Relaxed structures: F-43m GaP(110) on P-1 HfZrO4(001) [baddeleyite (001)]

4 cells of GaP(110) on 3 of HfZrO4(001), with [001] along [010]; the film is strained by −0.1% and −4.4% in the plane and +1.9% along its normal. The learned potential PET-MAD placed the film on the substrate, for up to three pairs of terminations. DFT then relaxed up to 6 Å on each side of the interface, with the rest of the substrate held and the rest of the film rigid, and the same atoms of each slab alone.

The strained slab of F-43m GaP(110) alone (40 Ga and 40 P atoms), relaxed in r2SCAN+rVV10:
80
Lattice="0.0125 5.1936 0 -15.3547 0 0 0 0 32" pbc="T T F"
P -13.776 4.037 6.949
P -9.937 4.039 6.949
P -6.1 4.038 6.949
P -2.261 4.036 6.95
Ga -11.857 2.917 7.565
Ga -8.02 2.917 7.565
Ga -4.182 2.917 7.565
Ga -0.342 2.917 7.566
Ga -13.77 5.121 9.06
Ga -9.931 5.121 9.06
Ga -6.093 5.121 9.06
Ga -2.254 5.121 9.061
P -11.862 1.255 9.168
P -8.024 1.255 9.168
P -4.185 1.255 9.169
P -0.346 1.255 9.169
Ga -11.857 2.55 11.129
Ga -8.018 2.55 11.129
Ga -4.18 2.55 11.129
Ga -0.341 2.55 11.129
P -13.775 3.873 11.08
P -9.936 3.874 11.08
P -6.098 3.873 11.08
P -2.259 3.873 11.081
P -11.863 1.251 13.063
P -8.024 1.251 13.063
P -4.185 1.251 13.063
P -0.347 1.251 13.063
Ga -13.77 5.131 13.063
Ga -9.932 5.131 13.063
Ga -6.093 5.131 13.063
Ga -2.254 5.131 13.063
Ga -11.857 2.534 15.021
Ga -8.018 2.534 15.021
Ga -4.18 2.534 15.021
Ga -0.341 2.534 15.021
P -13.776 3.848 15.021
P -9.937 3.848 15.021
P -6.098 3.848 15.021
P -2.26 3.848 15.021
P -11.863 1.251 16.978
P -8.024 1.251 16.978
P -4.185 1.251 16.978
P -0.347 1.251 16.978
Ga -13.77 5.131 16.979
Ga -9.932 5.131 16.979
Ga -6.093 5.131 16.979
Ga -2.254 5.131 16.979
Ga -11.857 2.534 18.936
Ga -8.018 2.534 18.936
Ga -4.18 2.534 18.936
Ga -0.341 2.534 18.936
P -13.776 3.848 18.936
P -9.937 3.848 18.936
P -6.098 3.848 18.936
P -2.26 3.848 18.936
P -11.861 1.276 20.91
P -8.022 1.276 20.91
P -4.184 1.276 20.91
P -0.345 1.276 20.91
Ga -13.77 5.15 20.864
Ga -9.932 5.15 20.864
Ga -6.093 5.15 20.864
Ga -2.255 5.15 20.864
P -13.775 3.852 22.816
P -9.936 3.852 22.816
P -6.097 3.852 22.816
P -2.259 3.852 22.816
Ga -11.858 2.531 22.927
Ga -8.019 2.531 22.927
Ga -4.181 2.531 22.927
Ga -0.342 2.531 22.927
Ga -13.778 0.315 24.428
Ga -9.939 0.315 24.428
Ga -6.101 0.315 24.428
Ga -2.262 0.315 24.428
P -11.858 1.436 25.036
P -8.019 1.436 25.036
P -4.181 1.436 25.036
P -0.342 1.436 25.036

The interface (40 Ga, 24 Hf, 96 O, 40 P and 24 Zr atoms), relaxed in r2SCAN+rVV10:
224
Lattice="0.0125 5.1936 0 -15.3547 0 0 0 0 53.76" pbc="T T F"
O -12.116 4.133 6.979
O -6.997 4.133 6.979
O -1.879 4.133 6.979
O -14.886 1.612 7.299
O -9.768 1.612 7.299
O -4.649 1.612 7.299
Hf -13.349 2.866 7.903
Hf -8.231 2.866 7.903
Hf -3.113 2.866 7.903
Zr -10.976 0.219 8.107
Zr -5.858 0.219 8.107
Zr -0.739 0.219 8.107
O -14.586 4.178 8.643
O -9.467 4.178 8.643
O -4.349 4.178 8.643
O -12.551 1.336 9.039
O -7.433 1.336 9.039
O -2.315 1.336 9.039
O -12.198 3.843 9.561
O -7.08 3.843 9.561
O -1.962 3.843 9.561
O -10.244 0.973 10.078
O -5.126 0.973 10.078
O -0.008 0.973 10.078
Zr -13.68 5.004 10.472
Zr -8.561 5.004 10.472
Zr -3.443 5.004 10.472
Hf -11.423 2.415 10.855
Hf -6.305 2.415 10.855
Hf -1.187 2.415 10.855
O -14.878 3.546 11.219
O -9.76 3.546 11.219
O -4.642 3.546 11.219
O -12.999 1.329 11.805
O -7.881 1.329 11.805
O -2.763 1.329 11.805
O -12.538 3.974 12.122
O -7.42 3.974 12.122
O -2.302 3.974 12.122
O -10.687 1.769 12.793
O -5.569 1.769 12.793
O -0.45 1.769 12.793
Hf -14.078 2.839 13.07
Hf -8.959 2.839 13.07
Hf -3.841 2.839 13.07
Zr -11.868 0.25 13.498
Zr -6.75 0.25 13.498
Zr -1.632 0.25 13.498
O -15.246 4.355 13.774
O -10.128 4.355 13.774
O -5.01 4.355 13.774
O -13.448 1.379 14.486
O -8.329 1.379 14.486
O -3.211 1.379 14.486
O -12.937 3.871 14.702
O -7.819 3.871 14.702
O -2.7 3.871 14.702
O -11.138 0.894 15.414
O -6.02 0.894 15.414
O -0.902 0.894 15.414
Zr -14.516 4.999 15.689
Zr -9.398 4.999 15.689
Zr -4.28 4.999 15.689
Hf -12.307 2.41 16.117
Hf -7.189 2.41 16.117
Hf -2.07 2.41 16.117
O -10.579 3.48 16.394
O -5.461 3.48 16.394
O -0.343 3.48 16.394
O -13.871 1.296 17.098
O -8.753 1.296 17.098
O -3.635 1.296 17.098
O -13.376 3.943 17.314
O -8.257 3.943 17.314
O -3.139 3.943 17.314
O -11.549 1.758 18.017
O -6.431 1.758 18.017
O -1.313 1.758 18.017
Hf -14.94 2.828 18.294
Hf -9.822 2.828 18.294
Hf -4.704 2.828 18.294
Zr -12.73 0.239 18.722
Zr -7.612 0.239 18.722
Zr -2.494 0.239 18.722
O -10.99 4.344 18.997
O -5.872 4.344 18.997
O -0.754 4.344 18.997
O -14.31 1.368 19.71
O -9.192 1.368 19.71
O -4.074 1.368 19.71
O -13.799 3.859 19.926
O -8.681 3.859 19.926
O -3.563 3.859 19.926
O -12.001 0.883 20.638
O -6.882 0.883 20.638
O -1.764 0.883 20.638
Zr -10.261 4.988 20.913
Zr -5.142 4.988 20.913
Zr -0.024 4.988 20.913
Hf -13.169 2.399 21.341
Hf -8.051 2.399 21.341
Hf -2.933 2.399 21.341
O -11.442 3.469 21.618
O -6.324 3.469 21.618
O -1.205 3.469 21.618
O -14.736 1.278 22.316
O -9.611 1.296 22.299
O -4.476 1.295 22.316
O -9.121 3.926 22.534
O -3.967 3.952 22.542
O -14.244 3.942 22.559
O -2.177 1.812 23.3
O -12.525 1.92 23.312
O -7.327 1.863 23.292
Hf -5.572 2.843 23.518
Hf -0.443 2.838 23.551
Hf -10.767 2.883 23.606
Zr -8.459 0.23 23.838
Zr -13.547 0.226 23.895
Zr -3.294 0.216 23.934
O -11.59 4.72 23.905
O -6.565 4.565 23.961
O -1.469 4.479 24.199
O -15.034 1.439 24.932
O -9.92 1.409 24.878
O -4.817 1.372 24.892
O -9.373 3.902 25.196
O -4.335 3.864 25.163
O -14.593 3.917 25.272
O -12.772 0.722 25.832
O -7.727 0.747 25.83
O -11.852 3.166 25.85
O -2.566 0.857 26.011
Zr -5.99 4.99 25.968
Zr -11.004 5.056 26.004
Zr -0.861 4.964 26.23
O -6.762 3.181 26.292
Hf -13.676 2.416 26.36
Hf -8.637 2.401 26.411
Hf -3.782 2.378 26.505
O -2.074 3.405 26.59
O -9.985 1.124 27.431
O -5.243 0.982 27.494
O -14.753 1.084 27.514
P -12.129 4.048 28.715
P -8.133 3.972 28.764
P -4.238 3.736 28.893
P -0.376 3.87 28.875
Ga -10.068 0.11 29.021
Ga -6.032 0.056 29.017
Ga -14.047 0.207 29.049
Ga -2.345 4.919 29.371
Ga -8.156 2.798 30.793
Ga -12.002 2.895 30.779
P -6.268 1.392 30.905
P -13.873 1.513 30.942
P -10.109 1.507 30.877
Ga -4.329 2.645 30.945
Ga -0.466 2.725 30.921
P -2.379 1.38 30.969
Ga -10.08 0.201 32.835
P -8.169 4.02 32.824
P -11.971 4.055 32.836
Ga -6.265 0.131 32.875
Ga -2.398 0.11 32.922
Ga -13.895 0.176 32.859
P -4.32 4.013 32.851
P -0.456 4.038 32.861
P -13.913 1.446 34.815
P -10.075 1.446 34.815
P -6.236 1.446 34.815
P -2.397 1.446 34.815
Ga -11.993 2.759 34.815
Ga -8.154 2.759 34.815
Ga -4.316 2.759 34.815
Ga -0.477 2.759 34.815
Ga -13.919 0.163 36.773
Ga -10.08 0.163 36.773
Ga -6.241 0.163 36.773
Ga -2.403 0.163 36.773
P -11.988 4.042 36.773
P -8.149 4.042 36.773
P -4.31 4.042 36.773
P -0.472 4.042 36.773
P -13.913 1.446 38.731
P -10.075 1.446 38.731
P -6.236 1.446 38.731
P -2.397 1.446 38.731
Ga -11.993 2.759 38.731
Ga -8.154 2.759 38.731
Ga -4.316 2.759 38.731
Ga -0.477 2.759 38.731
Ga -13.919 0.163 40.689
Ga -10.08 0.163 40.689
Ga -6.241 0.163 40.689
Ga -2.403 0.163 40.689
P -11.988 4.042 40.688
P -8.149 4.042 40.688
P -4.31 4.042 40.688
P -0.472 4.042 40.688
Ga -11.993 2.74 42.616
Ga -8.154 2.74 42.616
Ga -4.316 2.74 42.616
Ga -0.477 2.74 42.616
P -13.915 1.421 42.662
P -10.076 1.421 42.662
P -6.238 1.421 42.662
P -2.399 1.421 42.662
P -11.989 4.038 44.569
P -8.15 4.038 44.569
P -4.311 4.038 44.569
P -0.473 4.038 44.569
Ga -13.918 0.166 44.679
Ga -10.079 0.166 44.679
Ga -6.241 0.166 44.679
Ga -2.402 0.166 44.679
Ga -11.998 2.382 46.18
Ga -8.159 2.382 46.18
Ga -4.32 2.382 46.18
Ga -0.482 2.382 46.18
P -13.918 1.261 46.788
P -10.079 1.261 46.788
P -6.241 1.261 46.788
P -2.402 1.261 46.788
